Relaxed structures from a DFT study of interstitial H in amorphous In-Zn oxide (In:Zn = 1:1)

They can include metastable forms and reference structures, such as a clean host or a free molecule. Learned potentials proposed many of the starting structures, and made any amorphous part.

A periodic cell (HIn36O90Zn36, charge +1), relaxed in r2SCAN:
163
Lattice="12.7836 0 0 0 12.7836 0 0 0 12.7836" pbc="T T T"
O 8.23 5.252 0.213
O 5.388 6.987 0.197
O 2.38 3.631 0.45
In 10.386 5.537 0.377
Zn 8.726 0.729 0.45
O 10.771 0.995 0.541
Zn 1.018 2.22 0.522
Zn 6.092 2.448 0.507
In 7.58 7.256 0.506
O 9.724 7.675 0.605
In 4.169 12.463 0.61
Zn 1.531 10.283 0.76
Zn 5.601 9.707 0.881
O 7.99 2.576 1.024
O 12.194 6.337 0.962
O 2.501 6.65 1.009
In 11.657 8.346 1.317
O 10.855 10.4 1.293
Zn 10.728 2.785 1.376
O 5.502 4.066 1.521
In 1.088 5.153 1.492
O 12.591 3.434 1.565
In 8.753 10.401 1.569
In 11.905 12.365 1.597
O 7.23 9.016 1.68
O 4.179 8.814 1.901
O 2.705 11.368 1.905
O 0.755 0.906 2.023
O 8.612 12.451 1.992
O 3.751 1.18 2.079
O 5.513 11.575 2.068
In 7.801 4.398 2.166
Zn 5.049 6.944 2.154
O 0.664 9.232 2.214
O 10.029 4.387 2.277
In 3.795 3.244 2.357
O 7.016 6.465 2.581
In 2.317 7.907 2.726
O 2.043 3.914 3.198
In 2.282 0.169 3.276
In 4.209 10.392 3.309
In 5.639 0.511 3.371
O 0.893 6.419 3.358
In 0.313 2.609 3.456
Zn 7.162 8.187 3.581
O 11.109 8.367 3.589
O 11.623 11.794 3.617
O 11.051 1.832 3.737
O 3.947 6.701 3.776
Zn 12.352 9.948 3.79
O 8.735 10.231 3.796
In 9.342 12.342 3.846
O 5.302 2.484 3.858
O 8.179 3.923 4.18
In 11.829 6.599 4.388
O 5.724 9.319 4.423
O 3.997 12.272 4.412
In 10.234 3.655 4.452
O 2.881 9.159 4.469
O 7.236 12.633 4.557
O 1.084 1.062 4.802
O 12.466 4.16 4.858
Zn 4.463 5.23 4.851
Zn 9.723 8.919 4.878
Zn 7.051 10.648 4.865
Zn 11.813 0.478 5.007
In 1.559 5.264 5.003
Zn 6.596 3.205 5.058
Zn 8.095 5.797 5.133
O 10.157 5.737 5.229
Zn 4.431 8.072 5.299
O 6.203 5.156 5.416
O 8.089 7.822 5.355
O 3.132 4.242 5.703
O 12.756 9.94 5.727
Zn 1.928 10.139 5.777
O 9.857 12.466 5.794
O 0.319 6.683 6.055
Zn 4.127 12.572 6.344
Zn 11.212 11.078 6.484
O 7.185 2.221 6.615
O 10.428 2.908 6.56
In 7.869 0.1 6.654
O 2.372 11.753 6.703
Zn 12.157 3.823 6.848
O 10.193 9.447 6.816
O 7.458 10.74 6.752
O 12.159 0.06 6.954
In 1.375 0.833 6.999
O 4.81 7.255 7.011
Zn 0.357 8.379 6.972
O 8.228 5.079 7.128
Zn 10.022 5.976 7.216
O 5.789 12.717 7.242
In 8.083 8.855 7.332
O 3.489 1.497 7.365
In 6.165 5.644 7.457
O 2.205 8.994 7.543
O 0.897 2.863 7.561
Zn 5.558 1.89 7.673
In 2.915 3.645 7.696
Zn 10.974 1.33 7.818
In 8.68 3.129 7.78
O 5.057 3.913 7.984
O 2.306 5.667 8.025
O 9.065 0.999 8.209
O 11.523 5.139 8.191
O 9.185 7.337 8.354
Zn 2.261 10.797 8.413
Zn 6.076 11.122 8.393
In 3.296 7.462 8.488
Zn 10.635 8.667 8.675
O 12.444 8.021 8.806
In 0.521 6.013 9.018
O 6.78 9.286 8.967
O 4.088 11.366 9.097
O 1.52 0.569 9.198
O 11.447 2.225 9.542
O 6.517 5.924 9.498
In 3.59 0.767 9.559
O 5.475 1.661 9.677
Zn 0.713 2.441 9.659
O 8.887 3.981 9.702
Zn 8.492 6.021 9.745
H 11.413 12.181 9.733
O 2.976 2.961 9.846
O 0.95 10.709 9.831
O 7.319 11.919 9.825
Zn 9.012 0.154 9.927
In 5.021 3.826 10.062
In 11.044 4.255 10.139
Zn 6.177 7.734 10.087
O 4.302 8.238 10.216
O 9.881 9.592 10.216
O 1.828 7.152 10.313
O 0.457 4.396 10.411
O 10.9 12.383 10.53
In 0.686 8.836 10.628
In 7.696 10.096 10.832
Zn 6.542 0.567 10.92
O 10.198 6.077 10.932
In 3.929 10.299 10.886
In 1.06 12.402 11.074
Zn 2.243 4.141 11.332
O 3.884 5.256 11.252
O 7.742 7.989 11.314
O 8.422 1.292 11.389
Zn 9.97 7.946 11.354
Zn 11.28 1.58 11.476
O 3.15 12.327 11.54
O 0.491 1.561 11.599
In 8.368 3.413 11.732
O 6.276 3.672 11.662
O 5.699 10.407 11.925
In 10.869 10.66 11.868
In 3.331 7.247 11.953
O 11.896 8.784 11.953
O 10.508 3.528 12.133
O 2.414 9.321 12.059
O 8.819 11.042 12.333
O 5.683 0.782 12.602
Zn 5.306 5.096 12.642
O 0.102 11.452 12.684

A periodic cell (HIn36O90Zn36, charge +1), relaxed in HSE06:
163
Lattice="12.7836 0 0 0 12.7836 0 0 0 12.7836" pbc="T T T"
O 8.226 5.259 0.21
O 5.385 6.987 0.189
In 10.382 5.541 0.363
Zn 8.736 0.764 0.482
Zn 1.015 2.22 0.53
Zn 6.1 2.468 0.505
O 2.36 3.644 0.45
In 7.578 7.259 0.5
O 10.775 1.008 0.557
O 9.729 7.665 0.601
In 4.141 12.492 0.622
Zn 1.53 10.282 0.758
O 12.191 6.329 0.942
Zn 5.609 9.722 0.886
O 7.989 2.601 1.028
O 2.495 6.657 1
In 11.666 8.332 1.298
O 10.866 10.382 1.287
Zn 10.748 2.806 1.384
O 5.479 4.072 1.517
In 1.088 5.158 1.482
O 12.605 3.444 1.58
In 8.775 10.384 1.551
In 11.897 12.365 1.588
O 7.244 9.022 1.662
O 4.175 8.823 1.9
O 2.69 11.381 1.911
O 0.738 0.901 2.029
O 8.643 12.422 1.986
O 3.718 1.191 2.087
Zn 5.051 6.951 2.147
O 5.48 11.591 2.063
In 7.824 4.419 2.162
O 0.667 9.212 2.203
O 10.03 4.41 2.268
In 3.804 3.242 2.371
O 7.019 6.477 2.569
In 2.321 7.901 2.719
O 2.058 3.9 3.203
In 2.269 0.177 3.272
O 0.895 6.408 3.339
In 4.192 10.395 3.296
In 5.622 0.491 3.386
In 0.321 2.612 3.458
Zn 7.178 8.207 3.572
O 11.114 8.354 3.589
O 11.604 11.796 3.598
O 11.07 1.878 3.738
O 5.329 2.46 3.833
O 3.944 6.712 3.772
Zn 12.344 9.944 3.772
O 8.72 10.199 3.787
In 9.321 12.286 3.845
O 8.193 3.944 4.171
In 11.847 6.606 4.387
O 5.715 9.331 4.409
O 3.981 12.269 4.406
In 10.243 3.675 4.452
O 2.873 9.175 4.454
O 7.228 12.62 4.551
O 1.086 1.06 4.794
O 12.482 4.16 4.86
Zn 4.464 5.297 4.915
Zn 9.725 8.901 4.88
Zn 7.043 10.639 4.885
Zn 11.791 0.493 4.985
Zn 6.612 3.2 5.041
In 1.558 5.25 4.968
O 10.181 5.741 5.224
Zn 8.098 5.798 5.159
Zn 4.423 8.099 5.293
O 6.207 5.132 5.445
O 8.086 7.825 5.366
O 3.126 4.288 5.731
O 12.761 9.933 5.713
Zn 1.924 10.144 5.778
O 9.85 12.474 5.77
O 0.348 6.684 6.022
Zn 4.114 12.58 6.343
Zn 11.224 11.084 6.473
In 7.867 0.106 6.64
O 7.18 2.222 6.621
O 10.428 2.922 6.562
O 2.364 11.758 6.712
O 10.201 9.457 6.814
O 7.482 10.748 6.759
O 12.152 0.073 6.935
Zn 12.167 3.829 6.85
In 1.365 0.829 6.994
O 4.778 7.207 6.986
Zn 0.379 8.362 6.967
O 8.236 5.075 7.142
Zn 10.04 5.967 7.214
O 5.791 12.711 7.23
In 8.112 8.869 7.34
O 3.48 1.499 7.366
In 6.16 5.622 7.475
O 2.221 8.986 7.539
O 0.903 2.85 7.559
Zn 5.553 1.881 7.686
In 2.905 3.648 7.701
Zn 10.968 1.336 7.817
In 8.683 3.126 7.769
O 5.043 3.91 8.025
O 2.302 5.658 8.081
O 9.057 0.995 8.197
O 11.541 5.141 8.203
O 9.21 7.345 8.334
Zn 2.267 10.788 8.416
Zn 6.092 11.136 8.406
In 3.295 7.449 8.481
Zn 10.657 8.667 8.673
O 12.467 8.014 8.805
O 6.806 9.296 8.96
In 0.521 6.012 9.056
O 4.083 11.36 9.116
O 1.515 0.55 9.198
In 3.57 0.747 9.542
O 11.447 2.223 9.548
O 6.546 5.966 9.471
O 5.439 1.633 9.689
Zn 0.709 2.43 9.662
O 8.896 3.962 9.693
Zn 8.508 6.01 9.707
O 2.951 2.944 9.847
O 0.964 10.699 9.848
H 11.403 12.199 9.758
Zn 8.995 0.176 9.932
O 7.316 11.92 9.85
In 4.976 3.771 10.087
In 11.04 4.246 10.137
Zn 6.181 7.754 10.083
O 4.29 8.231 10.2
O 9.896 9.58 10.216
O 1.817 7.151 10.342
O 0.439 4.394 10.422
O 10.88 12.382 10.546
In 0.695 8.834 10.637
In 7.704 10.097 10.834
Zn 6.526 0.563 10.949
O 10.195 6.067 10.924
In 3.933 10.292 10.896
In 1.07 12.392 11.08
O 3.883 5.244 11.247
Zn 2.231 4.144 11.334
O 7.738 8.01 11.328
O 8.403 1.301 11.405
Zn 9.951 7.937 11.354
Zn 11.288 1.576 11.486
O 0.495 1.541 11.604
O 6.281 3.676 11.642
O 3.147 12.317 11.554
In 8.369 3.419 11.727
In 3.331 7.24 11.947
O 5.701 10.385 11.912
In 10.874 10.646 11.861
O 11.909 8.79 11.95
O 10.498 3.535 12.129
O 2.427 9.319 12.056
O 8.837 11.006 12.329
O 5.653 0.8 12.623
Zn 5.308 5.097 12.632
O 0.095 11.457 12.682

A periodic cell (HIn36O90Zn36, charge -1), relaxed in r2SCAN:
163
Lattice="12.7836 0 0 0 12.7836 0 0 0 12.7836" pbc="T T T"
O 0.272 11.392 0.043
O 8.184 5.286 0.141
O 5.365 7.072 0.183
Zn 8.71 0.703 0.321
In 10.377 5.553 0.314
Zn 6.053 2.494 0.496
O 2.326 3.643 0.476
In 7.619 7.292 0.48
O 9.739 7.648 0.541
In 4.343 12.302 0.531
O 10.781 0.981 0.562
Zn 1.024 2.18 0.618
Zn 5.449 9.284 0.662
O 7.987 2.607 0.932
O 12.191 6.341 0.935
Zn 1.615 10.242 0.856
O 2.512 6.554 1.075
O 10.754 10.394 1.162
Zn 10.696 2.8 1.285
In 11.637 8.384 1.281
O 5.463 4.136 1.475
In 8.632 10.537 1.498
In 1.024 5.101 1.56
O 7.185 9.057 1.593
In 11.937 12.292 1.577
O 12.535 3.356 1.691
O 2.821 11.336 1.921
O 3.794 1.175 1.964
O 4.169 8.717 1.98
O 8.613 12.56 1.955
O 0.749 0.86 2.076
In 7.754 4.424 2.085
O 5.647 11.626 2.147
O 9.984 4.405 2.204
Zn 5.028 6.841 2.193
In 3.741 3.241 2.305
O 0.651 9.183 2.251
O 7.003 6.504 2.532
In 2.314 7.868 2.758
In 2.377 0.19 3.236
O 1.988 3.865 3.202
In 5.67 0.572 3.323
In 4.308 10.4 3.259
O 0.847 6.406 3.388
Zn 7.141 8.258 3.507
O 11.065 8.401 3.527
O 11.566 11.729 3.538
In 0.187 2.394 3.569
O 8.72 10.317 3.706
O 5.276 2.551 3.773
O 3.922 6.679 3.819
Zn 12.33 9.974 3.76
In 9.523 12.487 3.764
O 10.848 1.763 3.938
O 8.117 4.039 4.11
In 10.195 3.786 4.311
In 11.825 6.72 4.423
O 2.917 9.185 4.439
O 5.758 9.344 4.431
O 4.06 12.292 4.393
O 7.303 12.754 4.497
O 1.336 1.141 4.811
Zn 9.682 9.011 4.785
Zn 7.08 10.766 4.752
O 12.405 4.068 4.859
Zn 4.386 5.238 4.942
Zn 6.536 3.295 4.988
In 1.471 5.141 4.963
Zn 8.048 5.861 5.1
O 10.142 5.813 5.178
O 8.081 7.862 5.274
Zn 4.436 8.107 5.298
O 6.156 5.233 5.424
O 3.072 4.209 5.729
O 12.751 9.916 5.701
Zn 1.912 10.167 5.68
O 9.746 12.413 5.802
Zn 10.853 1.218 5.973
O 0.293 6.643 6.085
Zn 4.06 12.659 6.289
O 10.309 3.027 6.396
Zn 11.236 11.141 6.364
O 7.039 2.338 6.549
In 7.75 0.162 6.587
O 2.32 11.769 6.636
O 10.172 9.49 6.719
O 7.355 10.769 6.68
In 1.274 0.834 6.937
Zn 12.072 3.765 6.865
O 4.789 7.271 7.016
Zn 0.391 8.373 6.95
O 12.043 0.09 7.101
O 8.211 5.123 7.102
Zn 10.008 6.002 7.168
In 8.062 8.903 7.226
O 5.719 12.767 7.204
O 3.429 1.516 7.385
In 6.146 5.665 7.479
O 2.228 8.968 7.458
O 0.829 2.865 7.57
Zn 5.487 1.93 7.658
In 8.633 3.153 7.718
In 2.843 3.638 7.715
O 4.984 3.979 8.026
O 2.265 5.67 8.031
O 8.866 1.144 8.079
O 11.464 5.12 8.177
O 9.19 7.394 8.28
Zn 2.352 10.776 8.286
Zn 5.989 11.127 8.332
In 3.269 7.454 8.489
Zn 10.631 8.734 8.564
O 12.44 8.075 8.793
Zn 11.183 0.32 8.855
O 6.803 9.3 8.902
In 0.461 6.015 8.989
H 9.939 11.886 8.994
O 1.437 0.523 9.148
O 4.107 11.367 9.057
O 6.556 6.02 9.488
In 3.509 0.722 9.555
O 11.425 2.139 9.643
Zn 8.835 0.13 9.712
O 5.388 1.668 9.666
Zn 0.691 2.404 9.667
O 8.878 4.01 9.663
Zn 8.518 6.05 9.67
O 7.128 11.909 9.819
O 2.886 2.954 9.853
O 1.503 10.565 9.997
In 4.914 3.768 10.084
In 11.017 4.189 10.123
Zn 6.131 7.811 10.06
O 4.242 8.262 10.219
O 9.902 9.568 10.186
O 1.784 7.106 10.307
O 0.397 4.407 10.387
In 0.689 8.805 10.668
In 7.834 10.128 10.662
O 11.652 12.343 10.692
Zn 6.484 0.601 10.897
O 10.197 6.096 10.867
In 3.644 10.329 10.855
In 0.982 12.398 11.092
O 8.435 1.275 11.25
O 3.84 5.231 11.275
Zn 10.057 7.955 11.312
O 7.63 8.141 11.34
Zn 2.155 4.101 11.36
Zn 11.385 1.456 11.533
O 3.113 12.443 11.511
O 0.602 1.651 11.639
O 6.252 3.692 11.62
In 8.347 3.398 11.662
In 10.876 10.763 11.786
O 11.869 8.826 11.918
In 3.253 7.193 11.974
O 10.474 3.575 12.137
O 2.364 9.157 12.192
O 5.236 10.597 12.152
O 8.781 11.161 12.229
O 5.791 0.793 12.635
Zn 5.348 5.165 12.58

A periodic cell (HIn36O90Zn36, charge -1), relaxed in HSE06:
163
Lattice="12.7836 0 0 0 12.7836 0 0 0 12.7836" pbc="T T T"
O 0.271 11.397 0.046
O 8.174 5.297 0.15
O 5.35 7.078 0.188
In 10.361 5.551 0.317
Zn 8.718 0.745 0.352
Zn 6.046 2.513 0.494
O 2.301 3.668 0.472
In 7.617 7.3 0.474
O 9.742 7.642 0.527
In 4.311 12.321 0.535
O 10.784 0.984 0.567
Zn 1.042 2.181 0.629
Zn 5.45 9.271 0.656
O 7.972 2.628 0.934
O 12.175 6.325 0.929
Zn 1.615 10.237 0.852
O 2.496 6.568 1.066
O 10.774 10.366 1.154
Zn 10.719 2.817 1.278
In 11.649 8.362 1.272
O 5.445 4.146 1.483
In 1.027 5.099 1.546
In 8.665 10.514 1.465
O 7.199 9.068 1.574
In 11.935 12.293 1.57
O 12.545 3.361 1.704
O 2.803 11.36 1.917
O 8.639 12.522 1.941
O 3.756 1.203 1.965
O 4.16 8.726 1.986
O 0.731 0.855 2.085
In 7.757 4.439 2.087
O 5.616 11.656 2.146
O 9.976 4.408 2.204
Zn 5.025 6.842 2.217
O 0.656 9.161 2.238
In 3.772 3.25 2.376
O 7.002 6.522 2.523
In 2.318 7.862 2.758
In 2.373 0.212 3.228
O 1.994 3.838 3.198
In 4.29 10.421 3.23
In 5.662 0.556 3.339
O 0.852 6.384 3.363
Zn 7.152 8.286 3.496
O 11.081 8.37 3.524
O 11.548 11.712 3.512
In 0.175 2.387 3.566
Zn 12.326 9.957 3.74
O 8.716 10.288 3.688
O 5.307 2.518 3.756
O 3.897 6.715 3.835
In 9.508 12.438 3.756
O 10.854 1.783 3.928
O 8.112 4.056 4.104
In 10.185 3.785 4.309
In 11.845 6.693 4.408
O 2.895 9.243 4.417
O 5.75 9.376 4.412
O 4.041 12.302 4.388
O 7.305 12.746 4.489
O 1.324 1.135 4.808
Zn 9.691 8.986 4.771
Zn 7.09 10.765 4.757
O 12.413 4.061 4.852
In 1.484 5.105 4.911
Zn 6.51 3.321 4.989
Zn 8.046 5.862 5.117
O 10.16 5.806 5.164
Zn 4.352 5.537 5.255
O 8.079 7.868 5.277
Zn 4.405 8.211 5.283
O 6.164 5.225 5.469
O 12.752 9.908 5.685
Zn 1.891 10.207 5.672
O 3.082 4.272 5.762
O 9.742 12.418 5.778
Zn 10.857 1.214 5.939
O 0.322 6.629 6.043
Zn 11.242 11.147 6.35
Zn 4.052 12.674 6.286
O 10.317 3.022 6.391
In 7.743 0.169 6.569
O 7.027 2.352 6.556
O 10.184 9.497 6.708
O 7.379 10.776 6.679
O 2.317 11.781 6.655
In 1.269 0.835 6.937
Zn 12.083 3.77 6.858
O 4.69 7.133 6.916
Zn 0.429 8.344 6.925
O 12.042 0.093 7.09
O 8.244 5.104 7.122
Zn 10.036 5.987 7.154
In 8.102 8.919 7.216
O 5.722 12.76 7.193
O 3.426 1.523 7.39
O 2.26 8.952 7.443
In 6.187 5.616 7.518
O 0.834 2.852 7.569
Zn 5.489 1.921 7.677
In 8.647 3.133 7.707
In 2.835 3.636 7.717
O 8.841 1.132 8.065
O 4.976 3.981 8.08
O 2.251 5.653 8.088
O 11.48 5.11 8.189
O 9.223 7.398 8.246
Zn 2.376 10.75 8.284
Zn 6.009 11.139 8.341
In 3.261 7.424 8.48
Zn 10.666 8.72 8.541
O 12.475 8.06 8.778
Zn 11.207 0.309 8.857
O 6.839 9.301 8.877
In 0.455 6.004 9.026
H 9.939 11.897 9.03
O 1.43 0.515 9.146
O 4.111 11.357 9.067
In 3.489 0.7 9.547
O 6.602 6.082 9.461
Zn 8.552 6.042 9.632
Zn 8.814 0.162 9.719
O 5.356 1.636 9.681
O 11.42 2.128 9.661
Zn 0.688 2.394 9.676
O 8.885 3.987 9.659
O 7.133 11.893 9.846
O 2.86 2.944 9.855
O 1.505 10.556 9.994
In 4.865 3.71 10.119
In 11.008 4.171 10.129
Zn 6.132 7.846 10.061
O 4.226 8.256 10.182
O 9.943 9.539 10.176
O 1.771 7.092 10.338
O 0.371 4.401 10.402
In 7.902 10.119 10.622
In 0.708 8.8 10.663
O 11.67 12.318 10.693
Zn 6.467 0.579 10.925
O 10.198 6.085 10.858
In 3.635 10.331 10.858
In 0.985 12.389 11.093
O 8.407 1.286 11.272
O 3.837 5.229 11.271
Zn 10.103 7.94 11.317
Zn 2.138 4.112 11.363
O 7.587 8.192 11.367
Zn 11.401 1.426 11.538
O 3.097 12.445 11.498
O 6.248 3.708 11.607
O 0.605 1.63 11.653
In 8.335 3.405 11.661
In 10.903 10.745 11.785
O 11.898 8.821 11.915
In 3.247 7.188 11.975
O 10.449 3.591 12.142
O 2.368 9.151 12.179
O 5.16 10.615 12.194
O 8.826 11.124 12.207
O 5.736 0.82 12.637
Zn 5.332 5.168 12.584

A periodic cell (HIn36O90Zn36, charge -1), relaxed in r2SCAN:
163
Lattice="12.7836 0 0 0 12.7836 0 0 0 12.7836" pbc="T T T"
O 8.177 5.264 0.208
O 5.335 6.938 0.195
O 2.145 3.769 0.262
In 10.335 5.566 0.367
Zn 8.665 0.771 0.504
Zn 0.986 2.269 0.521
In 7.515 7.265 0.485
O 10.725 1.017 0.624
Zn 5.931 2.458 0.598
O 9.684 7.672 0.564
In 4.132 12.535 0.575
Zn 1.549 10.305 0.708
Zn 5.617 9.762 0.848
O 12.176 6.339 0.915
O 2.495 6.691 1.002
O 7.86 2.594 1.068
In 11.638 8.364 1.224
O 10.822 10.401 1.16
Zn 10.708 2.829 1.34
In 1.075 5.144 1.475
In 11.962 12.348 1.518
In 8.746 10.474 1.575
O 12.535 3.409 1.687
O 5.386 4.053 1.685
O 7.23 9.047 1.667
O 2.742 11.423 1.831
O 4.186 8.858 1.869
O 0.797 0.895 1.976
O 5.552 11.591 1.994
O 3.921 1.291 2.1
Zn 4.984 6.951 2.144
O 0.665 9.237 2.132
O 8.555 12.506 2.058
In 7.7 4.425 2.164
O 9.956 4.411 2.245
O 6.96 6.492 2.557
In 2.306 7.939 2.716
In 3.948 3.239 3.004
O 2.031 3.903 3.131
In 2.409 0.246 3.207
In 4.24 10.441 3.255
In 5.839 0.439 3.357
O 0.903 6.429 3.351
In 0.231 2.443 3.503
Zn 7.08 8.208 3.546
O 11.105 8.329 3.489
O 11.65 11.761 3.479
Zn 12.294 9.96 3.675
O 3.939 6.826 3.805
O 8.841 10.292 3.774
In 9.62 12.477 3.82
O 10.905 1.759 3.884
O 5.454 2.326 4.111
O 8.14 3.987 4.167
In 10.211 3.757 4.344
In 11.875 6.645 4.412
O 2.857 9.283 4.418
O 5.758 9.436 4.427
O 4.112 12.273 4.37
O 7.447 12.687 4.59
O 1.545 1.332 4.718
O 12.428 4.122 4.814
Zn 9.683 8.828 4.761
Zn 7.197 10.705 4.826
In 1.55 5.134 4.911
Zn 8.071 5.811 5.128
Zn 6.701 3.225 5.231
O 10.152 5.818 5.191
Zn 4.436 5.684 5.256
O 8.005 7.808 5.295
Zn 4.394 8.296 5.306
O 6.202 5.143 5.478
O 3.246 4.244 5.58
O 12.73 9.838 5.608
Zn 1.843 10.271 5.676
Zn 11.254 1.178 5.869
O 10.002 12.434 5.876
O 0.375 6.598 6.079
Zn 4.043 12.708 6.276
O 10.378 2.919 6.392
Zn 11.154 10.88 6.405
O 2.251 11.866 6.631
In 7.935 0.073 6.713
O 10.147 9.228 6.688
O 7.533 10.738 6.739
In 1.007 0.869 6.814
O 7.278 2.188 6.757
Zn 12.104 3.751 6.844
O 4.749 7.152 6.87
Zn 0.408 8.367 6.892
O 8.29 4.953 7.132
Zn 9.988 5.971 7.187
O 5.783 12.687 7.157
In 8.058 8.82 7.286
O 3.531 1.524 7.365
O 2.25 9.013 7.437
O 0.936 2.987 7.541
In 6.277 5.565 7.521
In 2.958 3.618 7.6
Zn 5.585 1.843 7.698
In 8.871 3.006 7.87
O 5.073 3.914 8.022
O 2.361 5.652 7.967
O 11.893 11.698 7.997
O 11.448 5.104 8.155
O 9.179 0.888 8.296
O 9.122 7.303 8.349
Zn 2.281 10.828 8.295
Zn 6.04 11.13 8.332
In 3.285 7.461 8.438
Zn 10.593 8.653 8.619
H 12.46 11.233 8.647
Zn 11.149 0.553 8.683
O 12.421 8.03 8.706
In 0.5 6 8.831
O 6.719 9.277 8.898
O 4.055 11.382 9.038
O 1.407 0.596 9.105
In 3.488 0.791 9.472
O 6.524 5.944 9.524
O 11.441 2.262 9.567
Zn 0.7 2.489 9.604
O 5.402 1.648 9.686
O 2.916 2.977 9.805
O 8.859 3.962 9.755
Zn 8.488 6.013 9.774
O 1.003 10.686 9.76
O 7.251 11.924 9.804
Zn 8.973 0.066 10.085
In 4.943 3.791 10.1
Zn 6.133 7.749 10.071
O 9.801 9.592 10.145
In 11.02 4.274 10.17
O 1.794 7.144 10.217
O 4.263 8.255 10.161
O 0.384 4.469 10.298
In 0.65 8.817 10.559
O 10.875 12.518 10.626
In 7.625 10.094 10.797
In 3.855 10.336 10.838
Zn 6.479 0.575 10.906
O 10.167 6.104 10.924
In 0.962 12.434 10.985
Zn 2.126 4.242 11.211
O 3.83 5.282 11.225
O 7.682 8.004 11.3
Zn 9.925 7.984 11.328
O 8.32 1.314 11.44
Zn 11.244 1.535 11.527
O 3.086 12.347 11.49
O 0.457 1.587 11.59
O 6.149 3.684 11.748
In 8.265 3.419 11.775
In 10.804 10.741 11.752
In 3.295 7.263 11.918
O 11.839 8.823 11.851
O 5.639 10.386 11.863
O 2.38 9.306 12.005
O 10.444 3.55 12.159
O 8.728 11.041 12.306
O 5.66 0.8 12.591
O 0.137 11.44 12.626
Zn 5.055 5.022 12.771

A periodic cell (HIn36O90Zn36, charge -1), relaxed in HSE06:
163
Lattice="12.7836 0 0 0 12.7836 0 0 0 12.7836" pbc="T T T"
O 8.176 5.275 0.202
O 5.337 6.958 0.186
O 2.132 3.773 0.277
In 10.334 5.574 0.354
Zn 8.688 0.8 0.518
Zn 0.978 2.268 0.533
In 7.522 7.274 0.483
O 10.741 1.033 0.625
Zn 5.975 2.475 0.568
O 9.693 7.661 0.559
In 4.125 12.54 0.593
Zn 1.553 10.303 0.711
O 12.173 6.336 0.903
Zn 5.623 9.764 0.861
O 2.495 6.696 0.999
O 7.886 2.621 1.059
O 10.831 10.384 1.147
In 11.648 8.357 1.207
Zn 10.726 2.852 1.337
In 1.074 5.15 1.473
In 11.949 12.349 1.509
O 5.399 4.061 1.645
In 8.768 10.463 1.564
O 12.549 3.418 1.711
O 7.248 9.053 1.658
O 2.735 11.428 1.847
O 4.183 8.866 1.879
O 0.776 0.888 1.985
O 5.529 11.609 2.014
O 8.61 12.485 2.044
O 3.877 1.281 2.097
Zn 4.985 6.958 2.138
O 0.671 9.217 2.126
In 7.728 4.444 2.154
O 9.963 4.432 2.242
O 6.961 6.501 2.54
In 2.311 7.93 2.715
In 3.95 3.236 2.905
O 2.06 3.905 3.133
In 2.387 0.245 3.205
O 0.901 6.417 3.331
In 4.225 10.443 3.258
In 5.79 0.433 3.394
In 0.226 2.437 3.51
Zn 7.095 8.217 3.54
O 11.108 8.323 3.486
O 11.629 11.751 3.454
Zn 12.299 9.953 3.666
O 3.939 6.824 3.805
O 8.832 10.279 3.766
In 9.61 12.441 3.818
O 10.905 1.787 3.877
O 5.447 2.349 4.048
O 8.147 4.009 4.155
In 10.216 3.77 4.341
In 11.883 6.654 4.397
O 2.853 9.287 4.415
O 5.752 9.44 4.412
O 4.084 12.272 4.377
O 7.422 12.684 4.574
O 1.527 1.317 4.707
O 12.442 4.106 4.819
Zn 9.687 8.826 4.762
Zn 7.193 10.7 4.829
In 1.539 5.126 4.886
Zn 6.696 3.227 5.195
Zn 8.072 5.809 5.152
O 10.174 5.817 5.18
Zn 4.428 5.68 5.266
O 8.008 7.811 5.3
Zn 4.397 8.291 5.29
O 6.195 5.137 5.496
O 3.204 4.292 5.637
O 12.737 9.845 5.603
Zn 1.849 10.267 5.694
Zn 11.228 1.187 5.849
O 9.976 12.439 5.856
O 0.386 6.612 6.032
Zn 4.02 12.718 6.291
O 10.371 2.94 6.389
Zn 11.164 10.896 6.408
O 2.232 11.878 6.647
In 7.92 0.076 6.695
O 7.263 2.193 6.741
O 10.151 9.244 6.683
O 7.544 10.742 6.736
In 0.947 0.855 6.795
Zn 12.117 3.743 6.854
O 4.73 7.148 6.869
Zn 0.416 8.353 6.89
O 8.289 4.962 7.141
Zn 10.012 5.958 7.179
O 5.782 12.68 7.153
In 8.082 8.833 7.287
O 3.56 1.545 7.377
In 6.262 5.55 7.526
O 2.247 9.017 7.453
O 0.943 2.962 7.557
In 2.94 3.626 7.62
Zn 5.585 1.842 7.707
In 8.86 3.005 7.845
O 2.341 5.659 8.029
O 11.844 11.66 8.043
O 5.054 3.926 8.059
O 11.473 5.104 8.166
O 9.159 0.894 8.28
O 9.152 7.313 8.32
Zn 2.265 10.838 8.313
Zn 6.051 11.137 8.344
In 3.278 7.462 8.433
Zn 10.613 8.662 8.614
Zn 11.131 0.542 8.698
O 12.439 8.02 8.713
H 12.442 11.218 8.674
In 0.497 6.003 8.893
O 6.747 9.287 8.893
O 1.423 0.568 9.124
O 4.044 11.375 9.059
In 3.483 0.779 9.447
O 6.56 5.985 9.488
O 11.449 2.25 9.587
Zn 0.703 2.466 9.607
O 5.379 1.628 9.697
O 8.88 3.942 9.734
Zn 8.513 6 9.721
O 2.902 2.962 9.818
O 0.986 10.684 9.779
O 7.241 11.919 9.83
Zn 8.948 0.088 10.084
In 4.908 3.748 10.115
Zn 6.142 7.765 10.063
O 4.256 8.245 10.148
O 9.808 9.579 10.148
In 11.023 4.258 10.169
O 0.373 4.461 10.322
O 1.782 7.15 10.261
In 0.657 8.823 10.571
O 10.835 12.509 10.639
In 7.632 10.095 10.803
Zn 6.465 0.573 10.93
O 10.167 6.093 10.91
In 3.871 10.327 10.85
In 1 12.422 11.01
Zn 2.126 4.237 11.226
O 3.838 5.273 11.223
O 7.677 8.024 11.316
Zn 9.912 7.973 11.326
O 8.302 1.327 11.449
Zn 11.265 1.507 11.526
O 3.101 12.322 11.518
O 0.473 1.562 11.601
O 6.176 3.69 11.708
In 10.8 10.73 11.742
In 8.285 3.43 11.76
O 11.848 8.83 11.849
In 3.292 7.256 11.915
O 5.643 10.369 11.867
O 2.396 9.306 12.003
O 10.441 3.571 12.16
O 8.739 11.011 12.306
O 5.64 0.81 12.611
O 0.137 11.446 12.633
Zn 5.118 5.049 12.73
